Relaxed point defects in GaAl3Te5 (R32)

Each is one defect in a periodic cell, named by the atoms that it adds and removes. Nearby atoms may have rearranged, and its site needn't be the most stable one. Unless it was free, the lattice is the bulk crystal's, which may come from another functional.

One interstitial Ga atom (Al24Ga9Te40, charge -3), relaxed in r2SCAN+rVV10:
73
Lattice="7.322 -4.2273 11.907 -7.322 -4.2273 11.907 0 -8.4547 -11.907" pbc="T T T"
Al -2.198 -9.468 -7.275
Al 0.256 -6.185 -7.258
Al 1.99 -9.999 -7.08
Te -0.019 -8.541 -6.056
Te 1.339 -10.92 -3.145
Te -2.553 -8.336 -3.04
Ga -1.733 -11.59 -2.918
Te 1.177 -6.228 -2.899
Ga 3.54 -8.511 -2.796
Te -4.926 -11.807 -2.178
Al 3.114 -11.738 -1.523
Al -4.312 -9.395 -1.445
Al 1.273 -4.084 -1.426
Te -1.172 -12.634 0.076
Te 0.091 -8.45 0.066
Te 2.928 -11.011 1.046
Te -3.535 -9.674 1.094
Te 0.779 -4.639 1.138
Al -2.139 -7.405 1.162
Al 0.295 -10.826 1.282
Al 1.991 -6.992 1.277
Te -5.042 -13.464 2.302
Ga -3.647 -4.268 2.946
Ga -1.916 -13.635 3.099
Te -1.571 -6.43 3.489
Te 2.578 -7.711 3.73
Te -0.491 -10.719 3.813
Al 1.299 -12.506 4.481
Al 3.162 -5.281 4.578
Te 3.716 -11.419 4.796
Al -3.663 -7.721 4.762
Te -4.474 -10.361 4.906
Te 0.93 -3.94 5
Ga -1.382 -8.494 5.8
Te 6.165 -8.611 5.897
Te -3.007 -3.131 5.946
Te -3.056 -13.786 6.084
Ga 0.748 -7.213 6.299
Te 4.216 -5.627 6.972
Te 0.799 -13.028 7.055
Te -4.621 -6.838 7.17
Al 2.961 -11.516 7.346
Al -4.358 -9.461 7.394
Al 1.397 -5.018 7.578
Te 2.281 -9.11 8.102
Te -1.974 -10.262 8.203
Te -1.19 -5.95 8.335
Ga 5.449 -9.357 8.898
Te -1.743 -15.258 9.778
Te 6.784 -6.58 9.773
Al 1.948 -9.8 10.622
Al 0.136 -5.981 10.576
Al -2.259 -9.383 10.67
Te 2.777 -5.933 10.664
Te 0.801 -12.172 10.889
Te -3.685 -7.149 10.874
Te -0.018 -8.416 11.774
Te 4.231 -9.497 11.86
Te -3.041 -11.52 11.969
Al 3.077 -5.23 13.267
Al -4.363 -7.397 13.426
Al 1.433 -12.731 13.455
Te -0.437 -14.464 14.016
Te 5.517 -5.853 14.014
Ga -1.675 -11.607 14.912
Te -2.448 -8.385 14.857
Te 1.249 -6.163 14.891
Te 1.606 -10.876 15.221
Te 0.156 -8.303 17.976
Al 0.037 -10.788 19.047
Al 2.081 -6.902 19.114
Al -2.083 -7.473 19.156
Ga 0.041 -8.437 23.718

One interstitial Ga atom (Al24Ga9Te40, charge +2, atomic moments summing to 0.5 μB), relaxed in r2SCAN+rVV10:
73
Lattice="7.322 -4.2273 11.907 -7.322 -4.2273 11.907 0 -8.4547 -11.907" pbc="T T T"
Ga -0.024 -8.428 -10.68
Al 1.962 -9.911 -7.077
Al -2.248 -9.409 -7.078
Al 0.285 -6.022 -7.095
Te 0.002 -8.448 -6
Te -2.53 -8.483 -2.97
Te 1.275 -6.242 -2.962
Te 1.283 -10.668 -2.928
Al 3.074 -11.745 -1.395
Al -4.351 -9.447 -1.396
Al 1.287 -4.168 -1.404
Te -1.099 -12.665 0.015
Te 4.206 -7.288 0.048
Te -3.091 -5.406 0.013
Te 0.001 -8.459 0.147
Te 2.965 -10.975 1.147
Te 0.697 -4.635 1.144
Te -3.665 -9.769 1.152
Al 0.308 -10.854 1.315
Al -2.231 -7.532 1.304
Al 1.916 -6.991 1.313
Te -4.939 -13.435 2.306
Te 6.747 -10.174 2.305
Te -1.831 -1.71 2.316
Ga -1.716 -13.639 2.953
Ga 5.37 -7.343 3.012
Ga -3.642 -4.387 2.978
Te -0.52 -10.856 3.81
Te 2.323 -7.662 3.819
Te -1.799 -6.862 3.804
Al -4.217 -7.51 4.544
Al 2.93 -5.243 4.548
Al 1.295 -12.564 4.561
Te 3.673 -11.393 4.904
Te -4.401 -10.155 4.894
Te 0.718 -3.785 4.898
Te -3.048 -13.758 5.99
Te 6.125 -8.452 5.979
Te -3.07 -3.153 5.977
Ga 0.002 -8.447 6.097
Te 0.743 -13.114 7.11
Te -4.401 -6.759 7.1
Te 3.68 -5.496 7.093
Al -4.209 -9.402 7.443
Al 1.31 -4.312 7.443
Al 2.946 -11.632 7.461
Te -1.808 -10.091 8.196
Te 2.3 -9.213 8.207
Te -0.493 -6.037 8.177
Ga 5.431 -9.595 8.882
Ga -1.757 -3.203 8.944
Ga -3.628 -12.578 8.993
Te -1.839 -15.208 9.704
Te 6.661 -6.804 9.671
Te -4.841 -3.447 9.706
Al 1.917 -9.919 10.704
Al -2.24 -9.377 10.69
Al 0.303 -6.059 10.683
Te 0.712 -12.285 10.847
Te -3.696 -7.148 10.844
Te 2.952 -5.929 10.859
Te -0.01 -8.45 11.856
Al 1.322 -12.746 13.394
Al -4.393 -7.447 13.392
Al 3.087 -5.158 13.4
Te -2.555 -8.447 14.927
Te 1.298 -6.222 14.948
Te 1.239 -10.685 14.975
Te 0.009 -8.456 18.029
Al 0.277 -10.897 19.095
Al -2.241 -7.483 19.091
Al 1.978 -6.989 19.103
Ga 0.027 -8.547 22.545

One interstitial Al atom (Al25Ga8Te40, charge +1), loosely relaxed in r2SCAN+rVV10:
73
Lattice="7.322 -4.2273 11.907 -7.322 -4.2273 11.907 0 -8.4547 -11.907" pbc="T T T"
Ga 0.012 -8.448 -11.794
Al -2.279 -9.369 -7.352
Al 0.285 -5.998 -7.257
Al 1.92 -9.961 -7.244
Te -0.044 -8.473 -6.136
Al -1.279 -10.712 -4.375
Te -2.504 -8.501 -3.069
Te 1.33 -6.262 -3.031
Te 1.452 -10.551 -2.707
Al -4.332 -9.533 -1.472
Al 1.312 -4.16 -1.499
Al 3.271 -11.731 -1.35
Te -3.022 -5.433 -0.09
Te 0.039 -8.453 0.113
Te -3.599 -9.779 1.07
Te 0.743 -4.667 1.054
Te 2.996 -11.006 1.189
Al -2.191 -7.537 1.247
Al 1.992 -6.988 1.24
Al 0.35 -10.823 1.288
Te -1.782 -1.654 2.115
Te -4.987 -13.447 2.184
Ga -3.587 -4.378 2.756
Ga 5.466 -7.405 2.902
Ga -1.944 -13.781 3.15
Te 2.411 -7.661 3.737
Te -1.8 -6.857 3.745
Te -0.506 -10.816 3.778
Al 1.275 -12.575 4.491
Al -4.221 -7.534 4.483
Al 2.942 -5.221 4.512
Te 0.687 -3.831 4.689
Te 3.648 -11.368 4.83
Te -4.397 -10.177 4.826
Ga 0.068 -8.433 5.778
Te -3.257 -3.076 5.819
Te 6.165 -8.411 5.884
Te -3.16 -13.826 5.996
Te -4.399 -6.757 7.018
Te 0.707 -13.086 7.057
Te 3.413 -5.372 7.101
Al 2.929 -11.63 7.364
Al -4.175 -9.408 7.374
Al 0.931 -3.904 7.371
Te -1.746 -10.003 8.079
Te 2.341 -9.211 8.117
Te -0.58 -5.94 8.203
Ga 5.576 -9.401 8.78
Ga -3.497 -12.689 8.978
Ga -1.983 -3.723 9.462
Te -1.671 -15.35 9.732
Te 6.817 -6.661 9.692
Te -4.984 -3.503 9.724
Al 1.977 -9.925 10.608
Al -2.192 -9.399 10.587
Al 0.368 -6.082 10.638
Te 0.788 -12.29 10.752
Te -3.646 -7.189 10.792
Te 2.987 -5.934 10.807
Te 0.047 -8.486 11.773
Te -3.053 -11.536 11.873
Te -1.064 -4.337 12.037
Al 1.358 -12.782 13.312
Al -4.38 -7.43 13.343
Al 3.11 -5.204 13.359
Te -0.47 -14.482 14.037
Te 1.302 -10.69 14.858
Te -2.531 -8.458 14.854
Te 1.277 -6.227 14.88
Te -0.071 -8.459 17.978
Al 0.281 -10.868 19.101
Al 1.836 -7.01 19.141
Al -2.306 -7.534 19.164

One interstitial Al atom (Al25Ga8Te40, charge +3), relaxed in r2SCAN+rVV10:
73
Lattice="7.322 -4.2273 11.907 -7.322 -4.2273 11.907 0 -8.4547 -11.907" pbc="T T T"
Al 0.033 -8.45 -10.545
Al -2.252 -9.375 -7.056
Al 1.947 -9.928 -7.038
Al 0.303 -6.029 -7.044
Te 0.002 -8.45 -5.961
Te -2.571 -8.485 -2.986
Te 1.259 -6.156 -2.955
Te 1.268 -10.7 -2.934
Al 3.08 -11.762 -1.409
Al -4.395 -9.458 -1.407
Al 1.323 -4.084 -1.396
Te -1.064 -12.685 0.036
Te 4.185 -7.268 0.03
Te -0.001 -8.458 0.098
Te -3.128 -5.418 0.05
Te 2.988 -10.944 1.12
Te -3.653 -9.81 1.123
Te 0.679 -4.605 1.129
Al 0.329 -10.834 1.294
Al -2.226 -7.564 1.281
Al 1.887 -6.972 1.282
Te -4.924 -13.436 2.33
Te 6.789 -10.258 2.316
Te -1.806 -1.656 2.312
Ga -1.632 -13.657 2.942
Ga 5.293 -7.328 2.967
Ga -3.688 -4.484 2.992
Te -0.525 -10.858 3.779
Te 2.288 -7.665 3.782
Te -1.784 -6.897 3.776
Al 1.305 -12.541 4.539
Al -4.193 -7.55 4.535
Al 2.895 -5.258 4.543
Te 3.672 -11.356 4.906
Te -4.385 -10.186 4.911
Te 0.693 -3.794 4.898
Te -3.057 -13.782 5.996
Te 6.141 -8.444 6.006
Te -3.063 -3.125 5.989
Ga -0.021 -8.457 6.127
Te 0.708 -13.111 7.074
Te -4.355 -6.738 7.071
Te 3.675 -5.535 7.077
Al 2.9 -11.639 7.442
Al -4.196 -9.376 7.443
Al 1.317 -4.338 7.431
Te -1.81 -10.107 8.209
Te 2.263 -9.23 8.226
Te -0.494 -6.042 8.199
Ga -3.698 -12.518 9.013
Ga 5.336 -9.596 8.997
Ga -1.721 -3.259 9.015
Te -1.824 -15.235 9.654
Te 6.795 -6.596 9.674
Te -4.936 -3.473 9.664
Al 1.89 -9.949 10.723
Al -2.226 -9.358 10.696
Al 0.339 -6.074 10.696
Te 0.671 -12.312 10.857
Te -3.649 -7.11 10.857
Te 2.993 -5.944 10.851
Te 0.001 -8.455 11.882
Al 1.346 -12.79 13.379
Al -4.391 -7.466 13.382
Al 3.101 -5.118 13.369
Te -2.574 -8.468 14.936
Te 1.353 -6.208 14.935
Te 1.236 -10.751 14.979
Te 0.007 -8.454 17.933
Al -2.237 -7.528 19.037
Al 1.944 -6.986 19.039
Al 0.325 -10.86 19.052
Ga 0.014 -8.419 22.667

One interstitial Al atom (Al25Ga8Te40, charge -1), loosely relaxed in r2SCAN+rVV10:
73
Lattice="7.322 -4.2273 11.907 -7.322 -4.2273 11.907 0 -8.4547 -11.907" pbc="T T T"
Al 1.993 -9.776 -7.25
Al -1.914 -9.416 -7.006
Te 0.299 -8.105 -6.127
Al -1.655 -10.868 -4.917
Ga -1.697 -5.306 -3.192
Te -2.514 -8.756 -3.131
Te 1.326 -6.307 -2.951
Te 1.31 -10.497 -2.743
Te -5.25 -11.926 -2.025
Al 1.318 -4.16 -1.491
Al 3.138 -11.673 -1.386
Al -4.357 -9.573 -1.442
Te -2.981 -5.42 -0.149
Te -1.09 -12.658 -0.033
Ga 7.186 -12.675 0.201
Te 0.047 -8.431 0.185
Te -3.583 -9.704 1.11
Te 0.745 -4.632 1.065
Te 2.994 -10.963 1.183
Al 0.35 -10.857 1.294
Al -2.172 -7.463 1.286
Al 1.993 -6.951 1.284
Te -4.993 -13.382 2.121
Te -1.786 -1.621 2.315
Ga -1.847 -13.658 2.971
Te -1.709 -6.669 3.744
Te -0.413 -10.859 3.81
Te 2.41 -7.576 3.796
Al 1.374 -12.64 4.54
Al -6.839 -10.045 4.564
Al -4.1 -7.334 4.565
Al 2.874 -5.111 4.556
Te 0.674 -3.625 4.677
Te -4.218 -9.978 4.778
Te 3.753 -11.486 4.886
Ga 0.072 -8.436 5.839
Te -3.732 -3.626 5.794
Te 6.217 -8.407 5.859
Te -3.056 -13.773 5.953
Te 0.713 -13.129 7.076
Te 3.268 -5.294 7.137
Te -4.424 -6.826 7.154
Al 2.961 -11.717 7.385
Al -4.214 -9.462 7.398
Al 0.635 -3.861 7.397
Te -1.772 -10.066 8.113
Te 2.372 -9.27 8.089
Te -0.426 -6.19 8.166
Ga -3.565 -12.73 8.941
Ga -2.253 -4.073 8.988
Te -1.786 -15.309 9.746
Te 6.749 -6.743 9.696
Al 2 -9.888 10.6
Al -2.189 -9.386 10.6
Al 0.355 -6.047 10.663
Te 0.813 -12.234 10.784
Te -3.641 -7.17 10.802
Te 2.98 -5.877 10.872
Te 0.054 -8.469 11.783
Te -3.069 -11.513 11.894
Al 1.39 -12.688 13.345
Al -4.393 -7.375 13.351
Al 3.149 -5.151 13.44
Te -0.435 -14.402 14.015
Ga 3.725 -8.442 14.67
Ga -1.855 -11.536 14.832
Te 1.235 -6.219 14.843
Te 1.345 -10.616 14.926
Te -2.573 -8.398 14.889
Te -0.243 -8.493 18.026
Al 0.252 -10.867 19.123
Al -2.422 -7.506 19.187
Al 1.672 -7.14 19.243

One interstitial Al atom (Al25Ga8Te40, charge -3), loosely relaxed in r2SCAN+rVV10:
73
Lattice="7.322 -4.2273 11.907 -7.322 -4.2273 11.907 0 -8.4547 -11.907" pbc="T T T"
Ga 0.028 -8.43 -11.589
Al 2.104 -9.884 -7.245
Al -1.865 -9.217 -7.163
Te 0.429 -8.188 -6.135
Al -1.78 -10.693 -5.152
Te -2.134 -8.85 -3.265
Ga -1.635 -5.307 -3.267
Te 1.322 -6.33 -2.976
Te 1.376 -10.568 -2.791
Te 5.552 -11.195 -2.169
Te -0.525 -2.538 -2.25
Te -5.212 -11.524 -2.021
Al -4.426 -8.993 -1.712
Al 1.336 -4.187 -1.483
Al 3.153 -11.808 -1.432
Te -1.093 -12.589 -0.05
Te 4.029 -7.247 -0.036
Te -0.016 -8.433 0.162
Te -3.756 -9.557 0.911
Te 3.003 -10.959 1.122
Te 0.682 -4.564 1.085
Al 0.364 -10.833 1.279
Al -2.233 -7.456 1.267
Al 1.837 -6.919 1.319
Te -4.895 -13.44 2.147
Te -1.74 -1.583 2.24
Ga -1.654 -13.613 2.862
Te 2.408 -7.656 3.748
Te -1.696 -6.674 3.713
Te -0.388 -10.864 3.787
Al 1.465 -12.547 4.592
Al -6.751 -10.109 4.584
Al -4.059 -7.358 4.562
Al 3.028 -5.271 4.644
Te -4.13 -10.009 4.74
Te 0.855 -3.752 4.779
Te 3.791 -11.378 5.015
Te 6.296 -8.443 5.812
Te -3.726 -3.71 5.848
Te -2.956 -13.93 5.967
Ga 0.033 -8.469 6.249
Te 0.775 -13.064 7.111
Te 3.647 -5.696 7.11
Te -4.377 -6.875 7.171
Al 4.932 -3.478 7.288
Al -4.202 -9.5 7.374
Al 0.201 -3.688 7.404
Al 3.083 -11.772 7.716
Te 2.316 -9.286 8.136
Te -1.783 -10.096 8.156
Te -0.382 -6.126 8.173
Ga -3.498 -12.885 8.85
Ga -2.394 -3.883 8.963
Al 2.161 -10.654 10.355
Al -2.107 -9.4 10.692
Al 0.292 -6.084 10.721
Te -3.642 -7.199 10.796
Te 2.94 -5.958 10.881
Te 0.109 -12.109 11.067
Te 4.212 -9.695 11.737
Te 0.091 -8.464 11.759
Al 1.213 -12.629 13.338
Al -4.349 -7.441 13.351
Al 3.172 -5.136 13.406
Te -0.419 -14.515 14.096
Ga -1.983 -11.543 14.602
Ga 3.687 -8.546 14.634
Te -2.531 -8.486 14.879
Te 1.319 -6.157 14.908
Te 1.345 -10.618 15.012
Te -0.148 -8.475 18.022
Al 0.295 -10.877 19.081
Al 1.693 -7.07 19.241

One interstitial Al atom (Al25Ga8Te40, charge +2, atomic moments summing to 0.4 μB), relaxed in r2SCAN+rVV10:
73
Lattice="7.322 -4.2273 11.907 -7.322 -4.2273 11.907 0 -8.4547 -11.907" pbc="T T T"
Al 0.016 -8.429 -10.652
Al 0.307 -6.031 -7.066
Al 1.952 -9.918 -7.048
Al -2.249 -9.378 -7.045
Te 0.01 -8.444 -5.964
Te -2.523 -8.458 -2.957
Te 1.269 -6.24 -2.964
Te 1.274 -10.666 -2.927
Al 3.076 -11.728 -1.397
Al -4.334 -9.475 -1.406
Al 1.257 -4.163 -1.41
Te -1.086 -12.659 0.009
Te 4.177 -7.284 0.017
Te -3.083 -5.426 -0.007
Te -0.003 -8.46 0.139
Te 2.97 -10.944 1.143
Te -3.65 -9.797 1.149
Te 0.673 -4.631 1.142
Al 0.314 -10.847 1.315
Al -2.236 -7.549 1.298
Al 1.9 -6.985 1.305
Te -4.958 -13.435 2.32
Te 6.796 -10.245 2.307
Te -1.797 -1.629 2.324
Ga -1.643 -13.643 2.919
Ga 5.3 -7.319 2.949
Ga -3.665 -4.48 2.926
Te -0.515 -10.865 3.806
Te 2.304 -7.654 3.81
Te -1.797 -6.886 3.799
Al 1.318 -12.548 4.567
Al -4.209 -7.536 4.553
Al 2.902 -5.237 4.554
Te 3.683 -11.357 4.922
Te -4.382 -10.176 4.91
Te 0.692 -3.783 4.905
Te 6.138 -8.433 5.946
Te -3.038 -13.774 5.972
Te -3.079 -3.138 5.972
Ga 0.001 -8.447 6.171
Te 0.759 -13.096 7.11
Te -4.401 -6.759 7.098
Te 3.67 -5.495 7.091
Al 1.299 -4.312 7.449
Al 2.961 -11.603 7.478
Al -4.205 -9.4 7.456
Te -1.802 -10.088 8.207
Te 2.296 -9.189 8.225
Te -0.497 -6.04 8.193
Ga 5.46 -9.592 8.794
Ga -1.789 -3.179 8.944
Ga -3.633 -12.59 8.953
Te -1.835 -15.203 9.705
Te 6.616 -6.826 9.668
Te -4.894 -3.456 9.718
Al 1.912 -9.931 10.712
Al -2.241 -9.364 10.695
Al 0.315 -6.063 10.695
Te 0.722 -12.305 10.848
Te -3.717 -7.145 10.844
Te 2.964 -5.914 10.864
Te -0.009 -8.452 11.873
Al 1.351 -12.775 13.38
Al -4.417 -7.458 13.384
Al 3.105 -5.119 13.391
Te -2.581 -8.451 14.926
Te 1.34 -6.205 14.946
Te 1.241 -10.725 14.977
Te 0.011 -8.454 18.03
Al 0.272 -10.89 19.108
Al -2.237 -7.488 19.095
Al 1.974 -6.982 19.113
Ga 0.001 -8.567 22.543

One interstitial Al atom (Al25Ga8Te40, charge -2, atomic moments summing to 0.4 μB), loosely relaxed in r2SCAN+rVV10:
73
Lattice="7.322 -4.2273 11.907 -7.322 -4.2273 11.907 0 -8.4547 -11.907" pbc="T T T"
Ga -0.034 -8.42 -11.743
Al 2.057 -9.814 -7.291
Al -1.865 -9.414 -7.07
Te 0.367 -8.155 -6.155
Al -1.577 -10.884 -5.016
Te -2.212 -8.845 -3.253
Ga -1.694 -5.389 -3.186
Te 1.343 -6.318 -2.982
Te 1.341 -10.549 -2.747
Te -5.159 -11.777 -2.044
Al -4.43 -9.248 -1.656
Al 1.326 -4.182 -1.5
Al 3.155 -11.716 -1.37
Te -3.045 -5.464 -0.18
Te -1.096 -12.649 -0.002
Te 4.199 -7.305 0.004
Te 0.022 -8.45 0.181
Te -3.682 -9.63 0.959
Te 0.731 -4.628 1.056
Te 2.991 -10.976 1.192
Al 0.346 -10.853 1.322
Al -2.212 -7.481 1.274
Al 1.944 -6.966 1.291
Te -4.917 -13.402 2.092
Te -1.745 -1.596 2.248
Ga -3.567 -4.237 2.755
Ga 5.442 -7.361 2.904
Ga -1.778 -13.674 2.98
Te -1.703 -6.706 3.731
Te -0.384 -10.87 3.841
Te 2.41 -7.619 3.785
Al -4.093 -7.343 4.547
Al 2.931 -5.163 4.526
Al 1.41 -12.645 4.58
Al -6.823 -10.083 4.569
Te 0.753 -3.668 4.618
Te -4.197 -9.991 4.732
Te 3.78 -11.518 4.965
Te -3.69 -3.644 5.801
Te 6.22 -8.451 5.872
Te -3.023 -13.802 5.968
Ga 0.1 -8.47 6.07
Te 0.736 -13.155 7.105
Te -4.417 -6.842 7.144
Te 3.298 -5.346 7.118
Al 0.639 -3.87 7.347
Al -4.2 -9.476 7.357
Al 3.055 -11.868 7.541
Te -1.778 -10.096 8.122
Te 2.39 -9.379 8.111
Te -0.447 -6.168 8.188
Ga -3.581 -12.773 8.961
Ga -2.205 -3.899 9.034
Te -1.773 -15.355 9.747
Te 6.772 -6.749 9.695
Al 1.91 -9.976 10.61
Al -2.174 -9.418 10.629
Al 0.35 -6.029 10.673
Te -3.633 -7.193 10.768
Te 0.476 -12.148 10.898
Te 2.979 -5.909 10.874
Te 0.035 -8.427 11.788
Al 1.306 -12.652 13.325
Al -4.368 -7.406 13.321
Al 3.167 -5.163 13.436
Te -0.445 -14.436 14.048
Te -2.535 -8.436 14.846
Te 1.273 -6.222 14.866
Te 1.339 -10.606 14.952
Te -0.218 -8.518 18.023
Al 0.257 -10.897 19.118
Al -2.404 -7.552 19.183
Al 1.702 -7.156 19.231

One interstitial Te atom (Al24Ga8Te41, charge +2), relaxed in r2SCAN+rVV10:
73
Lattice="7.322 -4.2273 11.907 -7.322 -4.2273 11.907 0 -8.4547 -11.907" pbc="T T T"
Al 1.971 -9.946 -7.226
Al -2.28 -9.62 -7.166
Al 0.297 -6.007 -7.173
Te -0.035 -8.498 -6.211
Te -2.519 -8.553 -3.06
Te 1.169 -10.712 -2.933
Te 1.279 -6.211 -2.938
Al 3.003 -11.731 -1.395
Al -4.321 -9.48 -1.428
Al 1.388 -4.138 -1.376
Te 0.042 -8.459 0.116
Te 2.92 -10.978 1.137
Te -3.573 -9.766 1.109
Te 0.812 -4.658 1.145
Te 6.364 -12.661 1.315
Al 0.296 -10.849 1.336
Al -2.174 -7.509 1.259
Al 1.98 -7.027 1.293
Te -4.777 -13.428 2.248
Te -2.038 -2.547 2.422
Ga 5.41 -7.288 3.215
Ga -1.896 -13.771 3.252
Te -0.502 -10.824 3.841
Te 2.343 -7.71 3.806
Te -1.78 -6.817 3.759
Al 1.279 -12.622 4.487
Al -4.147 -7.564 4.549
Al 2.956 -5.276 4.531
Te 3.711 -11.535 4.8
Te -4.388 -10.196 4.901
Te 0.744 -3.837 4.898
Ga 0.007 -8.448 5.728
Te -3.19 -13.757 6.106
Te 6.156 -8.546 6.102
Te -3.12 -3.215 6.16
Te 0.72 -13.134 7.056
Te -4.362 -6.786 7.092
Te 3.682 -5.55 7.087
Al 2.957 -11.697 7.361
Al -4.186 -9.431 7.446
Al 1.311 -4.356 7.443
Te 2.331 -9.265 8.095
Te -1.811 -10.178 8.213
Te -0.469 -6.063 8.266
Ga 5.3 -9.688 9.11
Ga -3.674 -12.453 9.194
Ga -1.692 -3.428 9.248
Te -1.915 -15.161 9.62
Te 6.786 -6.686 9.727
Te -5.009 -3.527 9.831
Al 1.947 -9.93 10.594
Al -2.181 -9.391 10.691
Te 0.764 -12.294 10.768
Te -3.595 -7.154 10.835
Al 0.382 -6.072 10.757
Te 3.031 -5.91 10.822
Te 0.066 -8.503 11.837
Te 4.133 -9.615 12.015
Te -2.995 -11.493 12.054
Te -1.073 -4.332 12.091
Al 1.506 -12.628 13.278
Al -4.304 -7.398 13.4
Al 3.36 -5.188 13.37
Te -0.468 -14.045 14.141
Te 1.355 -6.204 14.812
Te 1.298 -10.706 15.005
Te -2.507 -8.435 14.952
Ga 3.321 -8.515 15.331
Te -0.003 -8.479 18.001
Al -2.287 -7.519 19.021
Al 0.311 -10.91 19.089
Al 1.889 -7.029 19.185
Ga -0.193 -8.432 22.597

One interstitial Te atom (Al24Ga8Te41, charge +4), loosely relaxed in r2SCAN+rVV10:
73
Lattice="7.322 -4.2273 11.907 -7.322 -4.2273 11.907 0 -8.4547 -11.907" pbc="T T T"
Ga -0.035 -8.442 -11.575
Al -2.205 -9.448 -7.26
Al 0.285 -6.108 -7.318
Al 1.945 -9.917 -7.153
Te -0.023 -8.444 -6.074
Ga -1.312 -4.973 -3.468
Ga 3.691 -8.575 -2.962
Te 1.196 -10.627 -2.906
Te 1.075 -6.273 -2.895
Te -2.341 -8.748 -2.815
Al 3.096 -11.663 -1.462
Al 1.259 -4.114 -1.379
Al -4.354 -9.538 -1.343
Te -1.224 -12.6 0.053
Te 0.001 -8.449 0.194
Te -2.971 -5.252 0.193
Te 2.946 -10.955 1.119
Te -3.64 -9.742 1.208
Al 1.955 -6.947 1.178
Te 0.712 -4.619 1.157
Al 0.31 -10.861 1.278
Al -2.226 -7.497 1.282
Te -5.008 -13.444 2.25
Te -1.842 -1.72 2.163
Te 2.471 -7.685 3.663
Te -0.531 -10.839 3.832
Te -1.848 -6.741 3.816
Al 1.361 -12.565 4.58
Al -4.282 -7.549 4.565
Al 2.94 -5.201 4.557
Ga 0.07 -8.379 4.71
Te 3.745 -11.418 4.848
Te -4.418 -10.184 4.861
Te 0.69 -3.803 4.852
Te 6.214 -8.401 5.848
Te -3.105 -13.774 6.011
Te -3.087 -3.068 6.029
Te 0.83 -13.001 7.149
Te -4.411 -6.805 7.108
Te 3.611 -5.45 7.107
Te 0.746 -7.993 7.176
Al 3.257 -11.944 7.405
Al -4.355 -9.468 7.419
Al 1.24 -4.213 7.422
Te -1.998 -10.24 8.115
Te -0.834 -5.707 8.208
Te 3.29 -9.454 8.339
Ga -2.064 -3.195 8.959
Te 6.627 -6.8 9.595
Te -1.781 -15.252 9.749
Te -4.96 -3.486 9.734
Al -2.232 -9.401 10.564
Al 0.217 -5.928 10.692
Te 0.835 -12.181 10.806
Al 2.172 -9.893 10.765
Te -3.695 -7.175 10.811
Te 2.857 -5.863 10.78
Te 0.052 -8.439 11.614
Te -3.076 -11.514 11.892
Al 3.09 -5.142 13.337
Al 1.333 -12.738 13.365
Al -4.38 -7.413 13.379
Te -0.545 -14.44 14.013
Ga -1.88 -11.561 14.687
Te 1.249 -10.673 14.943
Te -2.521 -8.454 14.884
Te 1.244 -6.157 14.88
Ga 3.57 -8.339 14.964
Ga -1.965 -5.324 14.964
Te -0.024 -8.367 17.963
Al 0.304 -10.757 19.038
Al -2.259 -7.467 19.175
Al 1.921 -6.97 19.151

One interstitial Te atom (Al24Ga8Te41, charge -2), loosely relaxed in r2SCAN+rVV10:
73
Lattice="7.322 -4.2273 11.907 -7.322 -4.2273 11.907 0 -8.4547 -11.907" pbc="T T T"
Al -2.162 -9.346 -7.374
Al 1.997 -9.914 -7.262
Al 0.32 -6.051 -7.298
Te 0.056 -8.448 -6.178
Te -2.319 -8.395 -3.175
Te 1.184 -6.249 -2.991
Te 1.141 -10.655 -2.875
Ga 3.603 -8.392 -2.914
Te -5.054 -11.88 -2.156
Ga -1.734 -11.218 -1.656
Al 3.092 -11.81 -1.574
Al 1.211 -4.145 -1.467
Al -3.872 -9.641 -1.448
Te 4.235 -7.342 -0.001
Te -3.075 -5.41 0.008
Te 0.022 -8.502 0.232
Te 3.021 -11.01 1.015
Te 0.698 -4.686 1.101
Te -3.59 -9.769 1.219
Al -2.218 -7.518 1.344
Al 1.976 -7 1.31
Al 0.396 -10.919 1.363
Te -1.748 -1.658 2.074
Ga 5.501 -7.523 3.019
Ga -3.525 -4.143 3.05
Te -0.487 -10.981 3.812
Te 2.335 -7.641 3.825
Te -1.803 -6.863 3.853
Al 1.347 -12.704 4.468
Al -4.267 -7.503 4.483
Al 3.077 -5.252 4.648
Te 3.667 -11.406 4.724
Te -4.379 -10.153 4.825
Te 0.821 -3.799 4.846
Ga 0.006 -8.597 5.781
Te 6.149 -8.565 5.899
Te -2.943 -2.976 5.875
Te -3.103 -13.731 5.99
Te 0.821 -13.226 7.015
Te -4.596 -6.829 7.016
Te 4.205 -5.467 6.971
Al 3.064 -11.845 7.28
Al -4.31 -9.432 7.387
Al 0.414 -4.18 7.46
Te 1.063 -6.636 7.641
Te -1.898 -10.134 8.094
Te 2.316 -9.553 8.089
Te -1.773 -4.923 8.64
Ga 5.348 -9.513 8.893
Te -1.822 -15.205 9.664
Te 6.783 -6.584 9.717
Al 0.195 -6.098 10.132
Al 1.972 -10.029 10.63
Al -2.259 -9.449 10.591
Te 0.973 -12.422 10.743
Te -3.726 -7.25 10.798
Te 2.897 -5.954 10.752
Te 0.005 -8.438 11.555
Te -0.861 -4.479 12.192
Al 1.356 -12.811 13.307
Al 3.16 -5.208 13.255
Al -4.41 -7.458 13.354
Te -0.473 -14.509 14.025
Te -4.96 -5.009 14.05
Te 1.252 -10.699 14.828
Te -2.547 -8.503 14.809
Te 1.392 -6.316 14.818
Ga -1.888 -5.373 15.015
Te 0.216 -8.383 17.904
Al 0.029 -10.793 19.039
Al -2.018 -7.396 19.014
Al 2.145 -7.048 19.118
Ga -0.024 -8.369 23.511
